Relaxed structures from a DFT study of these cases:
- an O vacancy near the interface of amorphous Al2O3 on amorphous InGaZnO4
- an O vacancy with added F near the interface of amorphous Al2O3 on amorphous InGaZnO4

They can include metastable forms and reference structures, such as a clean host or a free molecule. Learned potentials proposed many of the starting structures, and made any amorphous part.

A periodic cell (Al52FGa20In20O157Zn20, charge +3), relaxed in r2SCAN:
270
Lattice="11 0 0 0 11 0 0 0 25.6374" pbc="T T T"
O 7.568 9.472 0.241
O 0.276 9.911 0.248
Ga 8.286 3.747 0.274
In 2.578 3.948 0.501
Zn 6.93 0.235 0.699
Zn 3.541 0.536 0.686
O 5.694 7.174 0.662
Ga 5.685 5.285 1.083
O 8.97 5.31 1.097
In 3.567 7.507 1.093
In 9.41 9.091 1.059
O 5.842 3.229 1.177
In 10.958 6.141 1.173
O 1.39 7.718 1.151
O 3.835 5.379 1.35
O 9.103 2.738 1.625
Zn 0.022 2.887 1.645
O 3.341 9.812 1.614
O 0.394 0.966 1.743
O 3.078 2.198 1.655
Zn 1.463 9.642 1.85
O 0.925 4.481 2.198
O 5.824 0.295 2.378
O 9.642 7.537 2.539
O 8.782 10.626 2.451
Ga 5.789 2.129 2.58
O 6.39 5.555 2.874
Zn 8.439 5.827 2.95
Ga 10.362 0.297 3.093
O 4.293 7.696 3.106
Ga 2.841 2.026 3.452
Zn 8.858 2.877 3.528
O 0.392 9.729 3.507
In 4.269 9.888 3.503
O 1.045 6.72 3.741
O 7.151 2.123 3.836
O 4.59 2.705 3.901
Zn 4.959 4.712 3.954
Ga 1.325 4.875 3.993
Ga 10.722 7.984 3.984
In 7.362 10.926 4.119
O 2.918 0.374 4.203
O 9.364 4.566 4.237
Zn 2.864 7.126 4.278
In 6.033 7.331 4.294
O 1.632 3.014 4.373
O 10.104 1.481 4.482
O 6.016 9.393 4.489
O 3.196 5.202 4.592
O 7.933 6.905 4.988
Zn 1.596 10.194 5.038
O 2.948 8.833 5.137
O 8.767 10.061 5.445
Ga 5.722 2.434 5.492
O 6.158 4.263 5.544
Zn 0.151 2.936 5.671
O 10.645 8.128 5.793
O 6.596 0.909 5.942
O 0.844 4.905 5.932
In 8.309 5.012 5.94
O 5.057 6.827 6.133
In 2.799 4.073 6.415
In 9.764 0.542 6.454
O 4.162 2.36 6.607
In 8.648 8.253 6.574
Zn 0.278 6.537 6.748
O 0.815 10.756 6.732
In 3.865 8.285 6.945
O 9.743 2.63 7.033
Zn 2.76 0.932 7.079
O 1.52 2.527 7.19
Zn 5.665 5.379 7.32
O 4.136 10.386 7.317
O 9.377 6.311 7.39
O 1.735 7.677 7.621
In 6.336 10.812 7.645
O 7.427 4.427 7.756
O 7.031 8.812 7.787
Ga 0.806 9.292 7.882
O 8.43 0.412 8.111
O 4.024 4.53 8.079
In 8.087 2.54 8.474
Ga 4.424 2.694 8.56
O 10.114 9.057 8.634
O 6.09 1.867 8.659
In 0.234 3.059 8.774
Zn 8.456 5.558 9.005
O 3.33 1.161 9.111
O 4.181 8.305 9.063
O 5.962 6.108 9.212
Ga 3.863 10.21 9.23
O 1.94 9.764 9.344
O 10.928 1.173 9.614
O 9.406 3.859 9.605
Zn 2.232 7.602 9.589
In 6.309 8.163 9.652
O 5.698 10.367 9.798
In 9.369 10.894 9.922
O 1.659 3.9 10.026
Zn 1.639 0.536 10.073
Ga 9.986 7.905 10.147
Ga 4.66 5.275 10.216
O 8.305 7.087 10.231
O 4.539 3.411 10.378
O 0.476 6.907 10.38
Zn 6.152 1.223 10.546
O 8.111 1.498 10.582
O 3.187 6.374 10.733
Ga 2.891 3.017 11.164
O 9.759 9.386 11.301
In 9.148 2.964 11.603
In 1.173 5.302 11.601
O 2.245 1.385 11.672
O 3.401 9.332 11.8
O 5.432 5.874 11.941
Ga 4.232 7.473 11.94
Zn 7.506 6.327 11.975
O 5.913 8.434 11.961
O 5.267 1.177 12.218
O 10.949 3.532 12.296
O 8.17 4.606 12.411
Zn 5.011 10.291 12.382
O 2.823 4.21 12.557
F 10.27 0.914 12.693
Ga 1.12 1.247 13.062
Ga 9.806 8.943 13.096
O 8.316 7.767 13.229
Ga 2.309 9.074 13.302
Zn 4.407 4.847 13.382
O 0.55 8.262 13.395
O 3.27 7.318 13.472
O 0.489 5.582 13.59
Ga 6.017 1.968 13.655
O 7.9 2.133 13.666
Ga 6.7 8.439 13.786
O 5.938 3.783 13.942
O 1.564 10.71 13.903
Al 7.778 4.063 14.046
Al 0.034 3.959 14.091
O 6.257 10.191 14.07
O 0.862 2.404 14.38
Al 0.634 6.952 14.61
O 9.524 10.004 14.568
In 9.303 1.103 14.908
O 9.414 3.75 14.874
O 7.476 5.578 15.026
O 3.136 9.2 15.081
O 5.745 7.602 15.225
O 4.153 5.666 15.298
Al 3.659 7.479 15.297
O 5.362 1.458 15.351
O 10.209 7.244 15.588
O 1.982 6.738 15.68
Al 1.984 10.402 15.667
Al 6.181 10.92 15.683
O 3.072 3.377 15.795
Al 5.841 5.71 15.828
O 0.667 4.248 16.016
Al 8.646 6.5 16.043
Al 9.842 8.989 16.026
Al 1.415 2.504 16.105
Al 2.466 5.03 16.054
O 7.821 0.308 16.253
O 2.257 0.983 16.298
O 8.196 8.268 16.333
Al 4.61 2.755 16.39
O 0.473 9.663 16.366
O 10.532 1.868 16.536
Al 9.818 3.582 16.697
O 5.759 4.104 16.747
O 5.529 9.742 16.804
Al 6.533 8.229 16.94
O 8.945 5.156 17.196
O 8.082 2.808 17.258
O 3.957 7.638 17.278
O 6.678 6.395 17.363
Al 7.283 4.329 17.621
O 2.729 10.141 17.672
Al 7.891 1.155 17.812
O 2.499 5.201 17.83
O 4.305 1.931 17.907
Al 4.189 9.284 17.85
Al 2.645 1.043 18.138
O 1.549 2.579 18.053
Al 0.98 9.58 18.082
Al 2.734 6.86 18.327
O 10.337 3.525 18.51
Al 10.886 1.78 18.645
O 1.371 7.935 18.554
O 10.192 9.095 18.576
O 6.477 0.529 18.659
Al 1.177 4.285 18.67
O 6.762 8.501 18.72
O 0.884 0.204 18.83
O 9.321 0.813 18.781
O 0.138 5.737 18.961
Al 9.452 5.035 19.239
Al 7.21 6.787 19.157
O 7.476 4.747 19.333
O 8.958 6.831 19.348
Al 10.699 7.446 19.266
Al 5.114 1.52 19.466
O 4.552 9.337 19.636
Al 9.472 10.296 19.672
Al 6.381 9.967 19.801
O 3.343 0.893 19.875
O 3.463 6.727 19.937
O 0.45 1.915 20.449
O 1.903 4.222 20.355
O 5.95 6.39 20.353
O 5.978 2.809 20.456
O 7.989 10.174 20.531
Al 0.979 0.195 20.721
Al 4.842 7.763 20.746
Al 6.152 4.624 20.794
O 5.561 0.355 20.887
O 2.086 9.761 20.859
Al 3.773 10.495 20.947
O 9.756 4.694 20.967
O 0.119 7.468 21.009
Al 2.962 5.467 21.055
O 10.458 10.343 21.089
Al 1.311 2.981 21.494
O 6.191 8.779 21.474
O 4.382 4.585 21.663
Al 6.585 1.656 21.821
Al 0.043 5.746 21.843
Al 1.687 8.198 21.796
O 3.609 8.201 22.025
O 1.806 6.288 22.125
Al 7.587 9.611 22.157
O 8.253 2.329 22.252
O 7.18 4.852 22.308
Al 8.844 4.158 22.403
O 0.999 0.473 22.537
O 2.704 2.443 22.509
O 0.462 3.986 22.644
O 3.871 10.916 22.768
Al 4.145 3.365 22.933
Al 10.606 10.241 22.883
O 6.995 0.105 23.029
O 9.062 9.071 23
O 5.609 2.389 23.141
O 9.784 5.941 23.106
Al 2.473 0.841 23.317
O 0.769 8.856 23.283
O 5.021 6.429 23.645
Al 6.584 5.755 23.719
Al 4.148 7.91 23.657
Al 9.276 7.462 23.781
Al 5.351 10.827 23.758
Al 8.679 1.683 23.868
O 9.994 0.519 24.192
O 9.312 3.53 24.196
O 7.579 7.16 24.209
Al 0.1 3.929 24.337
O 5.363 9.12 24.264
O 4.062 3.478 24.699
O 2.825 8.04 24.779
O 2.145 0.524 24.976
Al 5.706 2.634 25.033
Al 1.044 8.395 25.027
O 6.697 4.605 25.102
O 7.51 1.953 25.204
O 0.996 5.145 25.222
O 10.268 7.658 25.245
Al 6.558 8.217 25.216
O 5.199 0.805 25.251
O 0.582 2.571 25.35
Al 0.438 0.74 25.505

A periodic cell (Al52FGa20In20O157Zn20, net moment 1 μB), relaxed in r2SCAN:
270
Lattice="11 0 0 0 11 0 0 0 25.6374" pbc="T T T"
O 7.577 9.492 0.206
O 0.283 9.927 0.231
Ga 8.293 3.771 0.313
In 2.567 3.957 0.497
O 5.695 7.193 0.64
Zn 6.975 0.268 0.701
Zn 3.556 0.547 0.689
In 9.413 9.1 1.046
Ga 5.688 5.307 1.069
O 8.963 5.35 1.083
In 3.571 7.523 1.082
O 1.389 7.731 1.131
O 5.846 3.237 1.163
In 10.949 6.154 1.18
O 3.834 5.395 1.308
O 3.085 2.211 1.641
O 9.082 2.678 1.597
Zn 10.986 2.904 1.647
O 3.337 9.821 1.594
O 0.405 0.98 1.736
Zn 1.46 9.652 1.846
O 0.936 4.482 2.175
O 5.816 0.3 2.343
O 8.775 10.634 2.422
O 9.641 7.562 2.527
Ga 5.78 2.133 2.566
O 6.385 5.562 2.847
Zn 8.437 5.838 2.946
Ga 10.351 0.315 3.075
O 4.277 7.706 3.089
Ga 2.83 2.036 3.438
Zn 8.846 2.897 3.501
O 0.384 9.744 3.493
In 4.254 9.888 3.497
O 1.034 6.725 3.702
O 7.148 2.116 3.811
O 4.581 2.701 3.885
Zn 4.967 4.715 3.955
Ga 1.321 4.883 3.977
Ga 10.72 7.995 3.977
In 7.357 10.936 4.108
O 2.897 0.376 4.171
O 9.367 4.572 4.236
Zn 2.853 7.132 4.279
In 6.018 7.333 4.281
O 1.613 3.018 4.351
O 10.091 1.488 4.466
O 6.012 9.399 4.46
O 3.19 5.202 4.57
O 7.928 6.908 4.957
Zn 1.583 10.204 5.041
O 2.939 8.846 5.136
O 8.761 10.064 5.426
Ga 5.721 2.451 5.483
O 6.161 4.263 5.507
Zn 0.129 2.962 5.655
O 10.653 8.145 5.782
O 6.582 0.914 5.927
O 0.844 4.92 5.912
In 8.273 5.007 5.934
O 5.049 6.839 6.119
In 9.76 0.546 6.441
In 2.797 4.088 6.405
O 4.157 2.37 6.594
In 8.637 8.251 6.551
Zn 0.261 6.542 6.748
O 0.813 10.765 6.74
In 3.86 8.295 6.942
O 9.742 2.633 7.027
Zn 2.755 0.946 7.072
O 1.514 2.539 7.173
Zn 5.648 5.401 7.336
O 4.135 10.406 7.315
O 9.364 6.33 7.372
O 1.727 7.674 7.629
In 6.328 10.832 7.646
O 7.41 4.429 7.762
O 7.024 8.833 7.776
Ga 0.804 9.293 7.887
O 8.421 0.43 8.105
O 4.007 4.535 8.079
In 8.081 2.564 8.461
Ga 4.417 2.713 8.552
O 6.077 1.871 8.654
O 10.118 9.065 8.658
In 0.239 3.067 8.762
Zn 8.452 5.578 8.991
O 3.316 1.188 9.11
O 4.179 8.321 9.057
O 5.97 6.124 9.244
Ga 3.855 10.222 9.223
O 1.939 9.781 9.346
O 9.425 3.883 9.594
Zn 2.24 7.595 9.593
In 6.308 8.171 9.639
O 10.901 1.207 9.673
O 5.672 10.387 9.84
In 9.348 10.893 9.917
O 1.671 3.884 10.035
Zn 1.621 0.552 10.063
O 8.313 7.096 10.249
Ga 9.995 7.907 10.167
Ga 4.691 5.287 10.253
O 4.558 3.417 10.388
O 0.488 6.911 10.419
Zn 6.143 1.261 10.55
O 8.103 1.521 10.59
O 3.198 6.371 10.752
Ga 2.908 3.005 11.172
O 9.78 9.395 11.325
In 9.174 2.998 11.561
In 1.208 5.289 11.609
O 2.256 1.367 11.678
O 3.389 9.322 11.816
O 5.437 5.89 11.984
Zn 7.5 6.313 11.962
Ga 4.231 7.468 11.96
O 5.901 8.452 11.991
O 5.259 1.187 12.235
O 10.972 3.494 12.307
Zn 5.026 10.294 12.317
O 8.171 4.592 12.422
O 2.816 4.172 12.581
F 10.261 0.906 12.766
Ga 1.12 1.265 13.061
Ga 9.801 8.933 13.108
O 8.313 7.757 13.251
Ga 2.307 9.077 13.315
Zn 4.402 4.829 13.385
O 0.55 8.263 13.429
O 3.26 7.318 13.492
O 0.486 5.57 13.6
Ga 6.006 1.959 13.681
O 7.882 2.119 13.717
Ga 6.69 8.439 13.783
O 1.566 10.721 13.915
O 5.931 3.77 13.976
Al 7.776 4.04 14.049
Al 0.04 3.942 14.084
O 6.272 10.194 14.084
O 0.88 2.401 14.403
Al 0.635 6.939 14.62
O 9.523 9.985 14.592
In 9.305 1.086 14.912
O 9.425 3.745 14.879
O 7.476 5.56 15.035
O 3.125 9.195 15.106
O 5.744 7.592 15.233
O 4.147 5.66 15.319
Al 3.652 7.471 15.307
O 5.356 1.441 15.383
O 10.211 7.229 15.603
O 1.977 6.727 15.697
Al 1.973 10.403 15.671
Al 6.188 10.908 15.693
O 3.075 3.368 15.819
Al 5.84 5.69 15.826
O 0.672 4.241 16.044
Al 8.644 6.488 16.047
Al 9.844 8.973 16.043
Al 1.417 2.5 16.123
Al 2.472 5.023 16.07
O 7.827 0.289 16.271
O 2.254 0.976 16.32
O 8.197 8.252 16.348
Al 4.61 2.744 16.412
O 0.472 9.659 16.384
O 10.532 1.859 16.547
Al 9.822 3.575 16.7
O 5.753 4.093 16.768
O 5.526 9.73 16.806
Al 6.527 8.213 16.938
O 8.936 5.14 17.195
O 8.075 2.795 17.258
O 3.954 7.631 17.289
O 6.671 6.382 17.365
Al 7.284 4.318 17.626
O 2.731 10.139 17.697
Al 7.887 1.145 17.821
O 2.518 5.194 17.844
O 4.297 1.926 17.933
Al 4.187 9.276 17.855
O 1.548 2.58 18.066
Al 0.983 9.575 18.101
Al 2.638 1.036 18.159
Al 2.733 6.854 18.343
O 10.326 3.514 18.515
O 1.376 7.933 18.558
O 10.197 9.094 18.589
O 6.471 0.517 18.659
Al 10.882 1.782 18.652
Al 1.164 4.3 18.666
O 6.755 8.492 18.716
O 0.879 0.209 18.833
O 9.317 0.811 18.79
O 0.125 5.743 18.9
Al 9.462 5.045 19.232
Al 7.211 6.781 19.156
O 7.476 4.734 19.336
O 8.948 6.829 19.338
Al 10.701 7.434 19.287
Al 5.11 1.5 19.485
O 4.551 9.325 19.636
Al 9.474 10.294 19.681
Al 6.376 9.953 19.806
O 3.336 0.873 19.895
O 3.458 6.728 19.954
O 5.947 6.377 20.341
O 1.884 4.241 20.357
O 0.451 1.922 20.451
O 5.993 2.79 20.454
O 7.985 10.17 20.526
Al 0.975 0.205 20.729
Al 6.153 4.613 20.79
Al 4.845 7.75 20.752
O 2.056 9.754 20.845
O 5.559 0.338 20.889
O 9.777 4.704 20.957
O 0.109 7.473 21.013
Al 3.753 10.451 20.964
Al 2.953 5.471 21.077
O 10.444 10.382 21.101
Al 1.3 2.998 21.493
O 6.206 8.762 21.459
O 4.383 4.564 21.632
Al 6.598 1.647 21.828
Al 0.062 5.782 21.833
Al 1.66 8.178 21.784
O 3.614 8.264 22.005
O 1.834 6.287 22.17
Al 7.585 9.609 22.154
O 8.263 2.339 22.254
O 7.187 4.858 22.297
Al 8.866 4.194 22.399
O 1.007 0.48 22.539
O 2.7 2.457 22.5
O 0.454 3.99 22.649
O 3.865 10.931 22.77
Al 4.147 3.37 22.922
Al 10.608 10.252 22.888
O 6.979 0.099 23.011
O 9.062 9.082 22.999
O 5.611 2.397 23.128
O 9.784 5.944 23.098
Al 2.475 0.862 23.318
O 0.769 8.868 23.278
O 5.021 6.442 23.566
Al 4.145 7.914 23.635
Al 6.575 5.767 23.703
Al 9.278 7.467 23.773
Al 5.346 10.834 23.758
Al 8.711 1.736 23.88
O 10.002 0.543 24.189
O 9.314 3.551 24.2
O 7.574 7.174 24.186
O 5.361 9.124 24.246
Al 0.098 3.955 24.341
O 4.059 3.485 24.685
O 2.829 8.051 24.763
O 2.153 0.551 24.976
Al 5.713 2.647 25.023
Al 1.046 8.403 25.017
O 6.693 4.616 25.085
O 5.198 0.819 25.236
O 7.504 1.96 25.179
O 0.992 5.172 25.216
O 10.27 7.674 25.229
Al 6.56 8.232 25.203
O 0.586 2.593 25.345
Al 0.448 0.76 25.511

A periodic cell (Al52FGa20In20O157Zn20, charge +1), relaxed in r2SCAN:
270
Lattice="11 0 0 0 11 0 0 0 25.6374" pbc="T T T"
O 7.571 9.483 0.225
O 0.277 9.921 0.247
Ga 8.297 3.758 0.314
In 2.573 3.951 0.498
Zn 6.949 0.257 0.681
Zn 3.549 0.541 0.681
O 5.699 7.192 0.661
In 9.409 9.092 1.05
Ga 5.692 5.305 1.071
O 8.968 5.335 1.096
In 3.574 7.514 1.083
O 1.39 7.723 1.143
O 5.849 3.233 1.172
In 10.949 6.147 1.174
O 3.838 5.385 1.329
O 3.089 2.203 1.647
O 9.084 2.666 1.607
Zn 10.988 2.901 1.642
O 3.338 9.822 1.606
O 0.414 0.977 1.746
Zn 1.462 9.646 1.847
O 0.929 4.478 2.191
O 5.826 0.289 2.357
O 9.642 7.553 2.539
O 8.788 10.613 2.452
Ga 5.786 2.122 2.568
O 6.389 5.563 2.86
Zn 8.443 5.826 2.947
Ga 10.362 0.31 3.08
O 4.283 7.706 3.095
Ga 2.838 2.026 3.44
Zn 8.846 2.89 3.501
O 0.394 9.738 3.504
In 4.263 9.886 3.498
O 1.038 6.72 3.729
O 7.149 2.107 3.822
O 4.589 2.692 3.89
Zn 4.969 4.704 3.948
Ga 1.33 4.877 3.983
Ga 10.726 7.992 3.979
In 7.364 10.926 4.11
O 2.912 0.373 4.192
O 9.358 4.559 4.254
Zn 2.859 7.128 4.276
In 6.021 7.329 4.278
O 1.635 3.012 4.37
O 10.101 1.478 4.481
O 6.014 9.396 4.478
O 3.198 5.198 4.577
O 7.924 6.907 4.973
Zn 1.592 10.198 5.041
O 2.943 8.838 5.143
O 8.757 10.056 5.446
Ga 5.737 2.44 5.481
O 6.163 4.257 5.513
Zn 0.135 2.949 5.657
O 10.649 8.136 5.786
O 6.616 0.916 5.944
O 0.849 4.903 5.922
In 8.262 5.007 5.939
O 5.061 6.835 6.122
In 9.763 0.536 6.447
In 2.806 4.057 6.39
O 4.175 2.348 6.596
In 8.644 8.24 6.56
Zn 0.266 6.532 6.735
O 0.809 10.75 6.736
In 3.868 8.286 6.938
O 9.757 2.611 7.041
Zn 2.775 0.934 7.073
O 1.525 2.517 7.176
Zn 5.644 5.387 7.338
O 4.149 10.393 7.308
O 9.368 6.317 7.375
O 1.73 7.667 7.623
In 6.346 10.818 7.645
O 7.419 4.413 7.766
O 7.04 8.818 7.787
Ga 0.81 9.284 7.885
O 8.437 0.413 8.116
O 4.006 4.518 8.06
In 8.092 2.55 8.47
Ga 4.431 2.706 8.553
O 6.093 1.865 8.663
O 10.126 9.058 8.655
In 0.25 3.048 8.767
Zn 8.463 5.558 8.998
O 4.188 8.311 9.049
O 3.341 1.167 9.11
O 5.967 6.112 9.241
Ga 3.873 10.21 9.216
O 1.952 9.767 9.336
O 10.937 1.173 9.637
O 9.433 3.859 9.6
Zn 2.243 7.583 9.585
In 6.307 8.155 9.643
O 5.704 10.368 9.805
In 9.377 10.892 9.923
O 1.668 3.886 10.029
Zn 1.654 0.534 10.074
O 8.313 7.088 10.237
Ga 9.994 7.899 10.162
Ga 4.697 5.285 10.271
O 4.553 3.419 10.38
O 0.483 6.901 10.403
Zn 6.159 1.228 10.548
O 8.121 1.501 10.586
O 3.202 6.373 10.747
Ga 2.906 3.014 11.172
O 9.764 9.387 11.312
In 9.17 2.978 11.587
In 1.197 5.287 11.611
O 2.263 1.374 11.677
O 3.394 9.331 11.81
O 5.439 5.891 11.986
Zn 7.504 6.318 11.971
Ga 4.232 7.472 11.958
O 5.906 8.451 11.971
O 5.272 1.179 12.223
O 10.973 3.495 12.306
O 8.174 4.595 12.41
Zn 5.011 10.293 12.367
O 2.815 4.184 12.575
F 10.271 0.893 12.706
Ga 1.119 1.26 13.055
Ga 9.802 8.942 13.106
O 8.312 7.767 13.233
Ga 2.304 9.076 13.312
Zn 4.397 4.832 13.399
O 0.545 8.262 13.411
O 3.257 7.322 13.483
O 0.468 5.575 13.59
Ga 6.017 1.961 13.669
O 7.897 2.119 13.681
Ga 6.693 8.437 13.783
O 1.567 10.719 13.907
O 5.939 3.77 13.958
Al 7.776 4.053 14.042
Al 0.037 3.944 14.091
O 6.26 10.191 14.077
O 0.853 2.385 14.399
Al 0.625 6.942 14.614
O 9.524 9.997 14.583
In 9.308 1.099 14.912
O 9.414 3.738 14.876
O 7.476 5.574 15.02
O 3.128 9.198 15.095
O 5.74 7.598 15.224
O 4.149 5.665 15.311
Al 3.649 7.475 15.305
O 5.357 1.447 15.366
O 10.202 7.238 15.596
O 1.974 6.728 15.681
Al 1.978 10.405 15.671
Al 6.183 10.913 15.691
O 3.073 3.372 15.802
Al 5.842 5.7 15.823
O 0.669 4.243 16.017
Al 9.841 8.983 16.043
Al 1.413 2.502 16.117
Al 2.466 5.026 16.063
Al 8.636 6.496 16.052
O 7.822 0.297 16.26
O 2.257 0.982 16.31
O 8.19 8.266 16.336
Al 4.608 2.748 16.402
O 0.472 9.663 16.374
O 10.529 1.862 16.548
Al 9.812 3.574 16.702
O 5.755 4.099 16.755
O 5.522 9.734 16.802
Al 6.526 8.221 16.94
O 8.931 5.14 17.187
O 8.072 2.795 17.258
O 3.95 7.632 17.283
O 6.677 6.391 17.355
Al 7.281 4.317 17.627
O 2.729 10.141 17.682
Al 7.886 1.144 17.819
O 2.51 5.196 17.836
O 4.3 1.93 17.922
Al 4.184 9.277 17.854
O 1.546 2.584 18.058
Al 0.981 9.578 18.093
Al 2.639 1.041 18.152
Al 2.73 6.854 18.343
O 10.325 3.517 18.512
O 1.376 7.937 18.555
O 10.193 9.096 18.577
O 6.469 0.518 18.656
Al 10.881 1.783 18.651
Al 1.165 4.301 18.672
O 6.752 8.495 18.716
O 0.881 0.209 18.829
O 9.317 0.809 18.786
O 0.126 5.744 18.902
Al 9.462 5.048 19.233
Al 7.21 6.783 19.157
O 7.473 4.74 19.333
O 8.948 6.832 19.331
Al 10.701 7.436 19.285
Al 5.111 1.506 19.479
O 4.547 9.328 19.635
Al 9.472 10.291 19.677
Al 6.373 9.956 19.807
O 3.34 0.878 19.885
O 3.455 6.726 19.952
O 5.946 6.382 20.345
O 0.451 1.921 20.448
O 1.888 4.237 20.359
O 5.991 2.795 20.455
O 7.984 10.169 20.526
Al 0.972 0.202 20.726
Al 6.152 4.618 20.794
Al 4.84 7.753 20.752
O 5.559 0.343 20.888
O 2.061 9.758 20.851
O 9.773 4.708 20.957
O 0.108 7.476 21.013
Al 3.755 10.463 20.958
Al 2.952 5.472 21.08
O 10.443 10.374 21.097
Al 1.299 2.994 21.493
O 6.198 8.768 21.464
O 4.383 4.57 21.643
Al 6.597 1.651 21.827
Al 0.059 5.784 21.832
Al 1.66 8.176 21.785
O 3.61 8.246 22.011
O 1.828 6.283 22.172
Al 7.584 9.609 22.154
O 8.263 2.339 22.258
O 7.188 4.857 22.303
Al 8.868 4.192 22.401
O 0.999 0.481 22.539
O 2.698 2.455 22.506
O 0.445 3.981 22.649
O 3.863 10.928 22.768
Al 4.145 3.369 22.925
Al 10.606 10.248 22.885
O 6.981 0.099 23.016
O 9.06 9.08 23.003
O 5.61 2.395 23.133
O 9.787 5.94 23.105
Al 2.47 0.856 23.316
O 0.768 8.866 23.284
O 5.023 6.44 23.603
Al 4.143 7.91 23.641
Al 6.579 5.763 23.71
Al 9.278 7.464 23.774
Al 5.345 10.831 23.753
Al 8.707 1.726 23.88
O 10.001 0.536 24.198
O 9.314 3.544 24.211
O 7.577 7.169 24.198
Al 0.1 3.946 24.342
O 5.358 9.124 24.255
O 4.061 3.482 24.692
O 2.828 8.051 24.774
O 2.147 0.538 24.976
Al 5.714 2.647 25.024
Al 1.045 8.4 25.021
O 6.696 4.612 25.097
O 5.197 0.814 25.24
O 7.503 1.955 25.186
O 0.997 5.16 25.224
O 10.269 7.668 25.238
Al 6.556 8.225 25.207
O 0.589 2.587 25.352
Al 0.443 0.753 25.511
